Relaxed surfaces of Fe6Sb2C (P-3m1)

Miller indices refer to the conventional cell with roughly a = 5.5 Å, c = 4.4 Å. A slab's termination, or an adsorbate's site, needn't be the most stable one. Unless it was free, the lattice is the bulk crystal's, which may come from another functional.

A (10-10) slab (6 C, 36 Fe and 12 Sb atoms), relaxed in r2SCAN:
54
Lattice="5.5789 0 0 0 8.7695 0 0 0 27.1638" pbc="T T F"
Sb 0 3.309 6.865
Sb 0 7.694 6.865
Fe 2.789 3.162 7.257
Fe 2.789 7.547 7.257
Fe 1.39 1.24 7.978
Fe 4.189 1.24 7.978
Fe 1.39 5.625 7.978
Fe 4.189 5.625 7.978
C 2.789 0.07 8.653
C 2.789 4.455 8.653
Fe 1.407 3.246 9.524
Fe 4.172 3.246 9.524
Fe 1.407 7.631 9.524
Fe 4.172 7.631 9.524
Fe 2.789 1.21 10.302
Fe 2.789 5.595 10.302
Sb 0 1.109 10.354
Sb 0 5.494 10.354
Fe 0 3.202 12.027
Sb 2.789 3.307 11.963
Fe 0 7.587 12.027
Sb 2.789 7.692 11.963
Fe 1.361 1.178 12.793
Fe 4.218 1.178 12.793
Fe 1.361 5.563 12.793
Fe 4.218 5.563 12.793
C 0 0 13.582
C 0 4.385 13.582
Fe 1.361 3.207 14.371
Fe 4.218 3.207 14.371
Fe 1.361 7.592 14.371
Fe 4.218 7.592 14.371
Fe 0 1.183 15.137
Fe 0 5.568 15.137
Sb 2.789 1.077 15.201
Sb 2.789 5.462 15.201
Sb 0 3.276 16.81
Sb 0 7.66 16.81
Fe 2.789 3.175 16.862
Fe 2.789 7.56 16.862
Fe 1.407 1.139 17.64
Fe 4.172 1.139 17.64
Fe 1.407 5.524 17.64
Fe 4.172 5.524 17.64
C 2.789 4.315 18.511
C 2.789 8.7 18.511
Fe 1.39 3.145 19.185
Fe 4.189 3.145 19.185
Fe 1.39 7.53 19.185
Fe 4.189 7.53 19.185
Fe 2.789 1.223 19.907
Fe 2.789 5.608 19.907
Sb 0 1.076 20.299
Sb 0 5.46 20.299
